Relaxed structures from a DFT study of interstitial Na near the interface of SiO2 on Si3N4

They can include metastable forms and reference structures, such as a clean host or a free molecule. Learned potentials proposed many of the starting structures, and made any amorphous part.

A periodic cell (H22N162O150Si194), relaxed in HSE06:
528
Lattice="11.3 11.3 0 -11.3 11.3 0 0.0291 0.0511 25.4063" pbc="T T T"
O -4.998 10.148 0.143
O 6.302 10.148 0.143
Si -4.434 8.628 0.245
Si 6.866 8.628 0.245
Si -8.084 9.731 0.311
Si 3.216 9.731 0.311
O -0.804 10.59 0.328
O 10.496 10.59 0.328
O -2.288 5.9 0.361
N 1.793 6.476 0.354
N -0.582 7.872 0.438
O -2.288 17.2 0.361
N 1.792 17.776 0.354
N -0.582 19.172 0.438
Si -1.668 2.258 0.7
Si -1.668 13.558 0.7
O 4.999 5.923 0.792
N -7.107 8.37 0.815
N 4.193 8.37 0.815
O 4.999 17.223 0.792
N 1.677 9.27 0.881
N 1.677 20.57 0.881
O -0.219 2.954 0.952
O -0.219 14.254 0.952
Si 1.152 2.033 1.066
N -7.522 11.147 1.092
N 3.778 11.147 1.092
Si 1.152 13.333 1.066
Si -5.169 16.1 1.083
Si 6.131 16.1 1.083
N -3.001 3.1 1.298
Si 3.481 3.839 1.332
Si -5.791 10.913 1.288
Si 5.509 10.913 1.288
N -3.001 14.4 1.298
Si 3.481 15.139 1.332
Si -1.29 6.618 1.411
Si -1.29 17.918 1.411
N -5.031 12.34 1.626
N 6.269 12.34 1.626
O -8.744 13.851 1.683
O 2.556 13.851 1.683
N -6.209 14.817 1.727
N 5.091 14.817 1.727
N -4.674 7.967 1.83
N 6.626 7.967 1.83
N -2.036 12.177 1.831
N 9.264 12.177 1.831
Si -0.679 11.133 1.886
Si 10.621 11.133 1.886
N -0.095 5.514 2.01
Si 1.524 6.139 1.975
N -0.095 16.814 2.01
Si 1.524 17.439 1.975
Si -3.525 12.902 2.082
Si 7.775 12.902 2.082
N 0.678 0.888 2.217
N 0.678 12.188 2.217
N 2.716 4.97 2.342
N 2.716 16.27 2.342
N -4.187 5.287 2.43
Si -6.267 8.42 2.377
Si 5.033 8.42 2.377
N -4.187 16.587 2.43
Si 1.304 9.198 2.577
Si 1.304 20.498 2.577
Si -5.781 13.46 2.726
Si 5.519 13.46 2.726
Si -3.265 3.898 2.808
N -6.096 10.059 2.803
N 5.204 10.059 2.803
Si -3.265 15.198 2.808
N -2.151 7.111 2.897
H -1.028 9.06 2.944
N -0.317 9.777 2.855
Si -7.544 11.024 2.886
Si 3.756 11.024 2.886
N -2.151 18.411 2.897
H -1.028 20.36 2.944
N -0.317 21.077 2.855
Si -3.906 6.926 2.953
Si -3.906 18.226 2.953
N 1.474 7.549 3.082
N 1.474 18.849 3.082
N -4.225 13.851 3.416
N 7.075 13.851 3.416
Si -0.321 4.621 3.461
H 3.621 6.891 3.469
N -8.917 10.187 3.513
N 2.383 10.187 3.513
Si -0.321 15.921 3.461
H 3.621 18.191 3.469
N -6.994 12.569 3.634
N 4.306 12.569 3.634
N 0.874 3.426 3.743
N -1.81 3.85 3.743
N -6.898 7.488 3.688
N 4.402 7.488 3.688
N 0.874 14.726 3.743
N -1.81 15.15 3.743
Si 0.708 1.694 3.829
Si 0.708 12.994 3.829
Si 2.378 4.24 3.85
Si 2.378 15.54 3.85
H -1.569 1.881 4.105
H -1.569 13.181 4.105
N -0.836 1.281 4.447
N -0.836 12.581 4.447
Si -1.648 6.718 4.532
Si -1.648 18.018 4.532
N -0.142 5.998 4.646
N -4.479 7.381 4.578
N 6.821 7.381 4.578
N -0.142 17.298 4.646
N 2.411 5.666 4.733
Si 1.341 6.919 4.727
N 2.411 16.966 4.733
Si 1.341 18.219 4.727
N -9.341 12.441 4.902
N 1.959 12.441 4.902
N 3.428 3.524 4.995
N 3.428 14.824 4.995
N -2.867 5.556 5.11
Si -9.409 10.717 5.1
Si 1.891 10.716 5.1
Si -7.778 13.161 5.105
Si 3.523 13.161 5.105
N -2.867 16.856 5.11
Si -6.06 7.204 5.157
Si 5.24 7.204 5.157
H -3.883 13.762 5.202
H 7.417 13.762 5.202
Si -2.273 4.024 5.46
Si -2.273 15.324 5.46
N 0.323 10.411 5.672
N 0.323 21.711 5.672
N -2.04 7.779 5.843
Si -1.019 11.607 5.778
Si 10.281 11.607 5.778
N -2.04 19.079 5.843
Si -3.519 6.85 5.919
Si -3.519 18.15 5.919
Si 3.307 4.987 5.96
N 4.866 5.662 6.017
N -3.238 14.012 5.961
N 8.062 14.012 5.961
Si 3.307 16.287 5.96
N 4.866 16.962 6.017
N 1.857 7.694 6.214
N -8.232 10.139 6.239
N 3.068 10.139 6.239
N 1.856 18.994 6.214
N -2.382 10.68 6.271
N 8.918 10.68 6.271
H -0.462 5.011 6.373
H -5.751 10.665 6.424
H 5.549 10.665 6.424
H -0.462 16.311 6.373
N -6.24 8.271 6.551
N 5.06 8.271 6.551
N -1.134 4.309 6.659
N -7.125 12.83 6.682
N 4.175 12.83 6.682
N -1.134 15.609 6.659
Si -7.948 8.52 6.796
Si 3.352 8.52 6.796
Si -2.01 9.083 6.891
Si -2.01 20.383 6.891
Si -7.023 11.128 6.969
Si 4.277 11.128 6.969
N -0.572 0.848 7.316
N -0.572 12.148 7.316
N 2.283 5.166 7.372
N -4.301 6.553 7.392
Si 0.351 10.636 7.378
N 2.283 16.466 7.372
Si -5.509 16.569 7.428
Si 5.791 16.569 7.428
N -4.301 17.853 7.392
Si 0.35 21.936 7.378
Si -3.833 13.787 7.55
Si 7.467 13.787 7.55
N -5.238 14.841 7.648
N 6.062 14.841 7.648
Si 1.832 6.788 7.742
N -3.611 9.159 7.732
N 7.689 9.159 7.732
Si -3.324 10.893 7.744
Si 7.976 10.893 7.744
Si 1.832 18.088 7.742
Si -4.977 8.133 7.846
Si 6.323 8.133 7.846
N -0.545 9.28 7.948
N -4.507 12.168 7.913
N 6.793 12.168 7.913
N -0.545 20.58 7.948
N -9.672 11.505 8.138
N 1.628 11.505 8.138
Si -6.624 13.844 8.084
Si 4.676 13.844 8.084
Si -1.048 3.793 8.246
Si -1.048 15.093 8.246
N 0.585 3.155 8.269
N 3.167 7.688 8.325
N 0.585 14.455 8.269
N 3.167 18.988 8.325
Si 0.53 1.491 8.408
Si 0.53 12.791 8.408
N -2.373 2.712 8.505
N -2.373 14.012 8.505
Si 1.958 4.061 8.629
Si 1.958 15.361 8.629
N -7.089 10.842 8.696
N 4.211 10.842 8.696
N 4.905 5.54 8.846
N 4.905 16.84 8.846
N 0.585 6.947 8.938
N -8.034 14.384 8.877
N 3.266 14.384 8.877
N 0.585 18.247 8.938
N -2.426 11.159 9.182
N 8.874 11.159 9.182
Si -5.64 11.668 9.231
Si 5.66 11.668 9.231
Si 0.239 8.601 9.295
Si 0.239 19.901 9.295
Si 4.301 7.013 9.437
Si -8.71 10.968 9.428
Si 2.59 10.968 9.428
Si 4.301 18.313 9.437
N -5.681 8.144 9.458
N 5.619 8.144 9.458
N -1.077 4.857 9.59
Si -1.892 12.754 9.576
Si 9.408 12.754 9.576
N -1.077 16.156 9.59
H -6.023 16.281 9.604
H 5.277 16.281 9.604
N -6.208 13.156 9.704
N 5.092 13.155 9.704
N 1.69 9.546 9.859
N 1.69 20.846 9.859
N -0.213 1.262 9.966
N -0.213 12.562 9.966
H -1.923 4.829 10.139
H -1.923 16.129 10.139
N 1.71 4.829 10.16
Si 0.249 5.739 10.201
N 1.71 16.129 10.16
Si 0.249 17.039 10.201
N -4.834 10.647 10.291
N 6.466 10.647 10.291
Si -7.738 13.594 10.411
Si 3.563 13.594 10.411
Si -3.25 11.178 10.671
Si 8.05 11.178 10.671
N -8.894 12.292 10.662
N 2.406 12.292 10.662
Si -5.428 9.136 10.837
Si 5.872 9.136 10.837
N -0.394 8.678 10.887
N -0.394 19.978 10.887
N 3.866 6.49 11.028
H -2.498 7.036 11.037
N -2.859 12.873 10.973
N 8.441 12.873 10.973
N 3.866 17.79 11.028
H -2.498 18.336 11.037
Si 2.93 5.02 11.345
Si 2.93 16.32 11.345
Si 0.651 0.855 11.365
Si 0.651 12.154 11.365
Si 1.175 9.208 11.458
Si 1.175 20.508 11.458
N -7.631 14.773 11.706
N 3.669 14.773 11.706
N -0.128 6.251 11.837
Si -1.324 7.535 11.765
N -0.128 17.551 11.837
Si -1.324 18.835 11.765
O -4.245 8.743 11.913
O 7.055 8.743 11.913
N -6.822 9.167 11.906
N 4.478 9.167 11.906
N -2.591 10.756 12.224
N 8.709 10.756 12.224
Si -7.532 7.634 12.31
Si 3.768 7.634 12.31
N -10.349 10.672 12.267
N 0.951 10.672 12.267
N 2.042 8.014 12.392
N 2.042 19.314 12.392
Si -2.215 12.468 12.483
Si 9.085 12.468 12.483
N -0.511 1.588 12.588
N -0.511 12.888 12.588
O 2.237 5.418 12.773
O 2.237 16.718 12.773
Si 1.158 6.616 12.928
O -5.697 16.036 12.933
O 5.603 16.036 12.933
Si 1.158 17.916 12.928
Si -3.856 9.935 12.993
Si 7.444 9.935 12.993
N -5.205 11.059 13.023
N 6.095 11.059 13.023
Si -6.773 14.831 13.249
Si 4.527 14.831 13.249
N -1.687 8.163 13.315
Si -6.68 10.237 13.305
Si 4.62 10.237 13.305
N -1.688 19.463 13.315
H -1.119 8.979 13.515
O -8.028 11.116 13.506
O 3.272 11.116 13.506
H -1.119 20.279 13.515
O -5.89 13.538 13.583
O 5.41 13.538 13.583
N -6.64 7.052 13.746
N 4.66 7.052 13.746
O -3.258 12.938 13.66
O 8.042 12.938 13.66
Si -9.588 10.744 13.786
Si 1.712 10.744 13.786
Si -5.288 5.961 13.909
O -3.842 6.751 13.886
Si -4.787 12.443 13.944
Si 6.513 12.443 13.944
Si -5.288 17.261 13.909
O -3.842 18.051 13.886
Si 0.118 1.879 14.128
Si 0.118 13.179 14.128
O 1.176 3.088 14.2
O 1.176 14.388 14.2
O 0.844 6.887 14.507
Si -2.886 7.94 14.514
O 0.844 18.187 14.507
Si -2.886 19.24 14.514
O 3.595 3.728 14.607
N -3.726 9.441 14.641
N 7.574 9.441 14.641
O -10.359 11.87 14.61
O 0.941 11.87 14.61
O 3.595 15.028 14.607
O 1.522 9.428 14.671
O 1.522 20.728 14.671
N -6.444 9.545 14.889
N 4.856 9.545 14.889
O -1.049 2.139 15.191
Si -6.775 7.918 15.236
Si 4.525 7.918 15.236
O -1.049 13.439 15.191
O -5.098 5.162 15.317
O -5.098 16.462 15.317
Si 2.242 3.292 15.417
Si 2.242 14.592 15.417
Si 1.539 8.024 15.451
O -4.901 11.83 15.457
O 6.399 11.83 15.457
Si 1.539 19.324 15.451
Si -5.009 10.192 15.621
Si 6.291 10.192 15.621
O 3.057 7.631 15.822
O 3.057 18.931 15.822
O -2.186 7.76 15.956
O -2.186 19.06 15.956
O -8.88 13.18 16.248
O 2.42 13.18 16.248
O -5.661 7.399 16.322
O 5.639 7.399 16.322
O 1.535 4.372 16.452
O 1.535 15.672 16.452
Si -4.963 5.97 16.706
Si -4.963 17.27 16.706
Si -1.055 1.984 16.791
O -0.791 5.801 16.832
Si -1.055 13.284 16.791
O -0.791 17.101 16.832
O 0.832 8.244 16.877
O 0.832 19.544 16.877
Si -1.998 6.793 17.233
O -5.14 9.968 17.233
O 6.16 9.968 17.233
O -2.542 12.846 17.166
O 8.758 12.846 17.166
Si -1.998 18.093 17.233
O 0.092 0.966 17.271
O -3.472 6.1 17.329
O 0.092 12.266 17.271
O -3.472 17.401 17.329
Si 0.215 4.667 17.392
Si -9.603 12.199 17.375
Si 1.697 12.199 17.375
Si 0.215 15.967 17.392
O -0.718 3.369 17.508
O -9.328 10.578 17.487
O 1.972 10.578 17.487
O -0.718 14.669 17.508
O -5.82 16.426 17.741
O 5.48 16.426 17.741
Si 1.224 9.253 18.098
Si 1.224 20.553 18.098
O -6.607 14.095 18.387
O 4.693 14.095 18.387
Si -5.457 10.77 18.612
Si 5.843 10.77 18.612
Si -3.319 13.087 18.55
Si 7.981 13.087 18.55
O -4.015 14.549 18.594
O 7.285 14.549 18.594
O -1.64 7.514 18.653
O -0.202 9.694 18.733
O -4.454 11.998 18.706
O 6.846 11.998 18.706
O -9.026 12.871 18.733
O 2.274 12.871 18.733
Si -5.488 15.213 18.738
Si 5.812 15.213 18.738
O -1.64 18.814 18.653
O -0.202 20.994 18.733
O -6.909 11.465 18.759
O 4.391 11.465 18.759
O 0.592 5.08 18.892
O 0.592 16.38 18.892
Si -7.463 12.942 19.136
Si 3.837 12.942 19.136
O 2.101 8.402 19.191
O 2.101 19.702 19.191
Si -1.319 8.844 19.544
Si -1.319 20.144 19.544
O -2.245 12.796 19.712
O 9.055 12.796 19.712
O -2.735 9.575 19.777
O 8.565 9.575 19.777
O -5.258 9.836 19.926
O 6.042 9.836 19.926
O 3.839 6.567 20.213
O -5.551 15.932 20.175
O 5.749 15.932 20.175
O 3.839 17.867 20.213
Si 0.74 4.965 20.493
Si 2.506 7.471 20.475
Si 0.74 16.265 20.493
Si 2.505 18.771 20.475
O 1.845 3.809 20.725
O -7.375 13.404 20.679
O 3.925 13.404 20.679
O 1.845 15.109 20.725
O 1.314 6.437 20.91
Si -3.928 9.84 20.855
Si 7.372 9.84 20.855
O 1.314 17.737 20.91
Si 4.843 5.615 21.081
O -0.695 8.744 21.052
Si 4.842 16.915 21.081
O -0.695 20.044 21.052
Si -2.329 12.286 21.244
Si 8.971 12.286 21.244
O -0.643 4.541 21.282
O -0.643 15.841 21.282
Si 3.136 3.241 21.511
O -3.633 11.323 21.493
O 7.667 11.322 21.493
Si 3.137 14.541 21.511
O -1.062 11.357 21.612
O 10.238 11.357 21.612
O 2.869 8.452 21.723
O 2.869 19.752 21.723
O -2.334 2.403 22.033
O 3.999 4.539 21.957
O -5.508 6.534 21.982
O 5.792 6.534 21.982
O -4.035 8.71 22.009
O 7.265 8.71 22.009
O -2.334 13.703 22.033
O 3.999 15.839 21.957
Si -0.464 9.953 22.139
Si -0.464 21.253 22.139
O -10.187 10.258 22.371
O 1.113 10.258 22.371
Si -1.258 3.551 22.454
Si -1.257 14.851 22.454
O -8.639 13.765 22.82
O 2.661 13.765 22.82
Si -4.492 7.404 22.877
Si 6.808 7.404 22.877
O -0.014 2.689 22.998
Si -9.118 9.203 22.968
Si 2.182 9.203 22.968
O -0.014 13.989 22.998
O -3.213 6.488 23.282
O -3.213 17.788 23.282
O -1.172 9.459 23.501
O -1.172 20.759 23.501
Si 1.405 2.946 23.683
O -1.976 4.331 23.681
Si 1.406 14.246 23.683
O -1.976 15.631 23.681
O 1.451 4.624 23.753
O 1.271 8.146 23.799
O 1.451 15.924 23.753
O 1.271 19.446 23.799
O 3.672 6.548 24.016
O 3.672 17.848 24.016
O -8.087 9.826 24.066
O 3.213 9.826 24.066
Si -2.968 5.364 24.435
N -5.191 7.788 24.395
N 6.109 7.788 24.395
Si -2.968 16.664 24.435
Si 2.536 5.508 24.589
Si 2.536 16.808 24.589
H -1.759 13.13 24.732
H 9.541 13.13 24.732
O 1.497 1.896 24.913
O 1.497 13.196 24.913
O -4.376 4.765 25.022
O -4.376 16.065 25.022
Si -6.595 7.167 25.139
Si 4.705 7.167 25.139
Si -1.344 9.27 25.091
Si -1.344 20.57 25.091
O 3.349 4.241 25.191
O 3.349 15.541 25.191
Si 1.073 7.994 25.39
O -2.861 8.887 25.357
O 8.439 8.886 25.357
Si 1.073 19.294 25.39
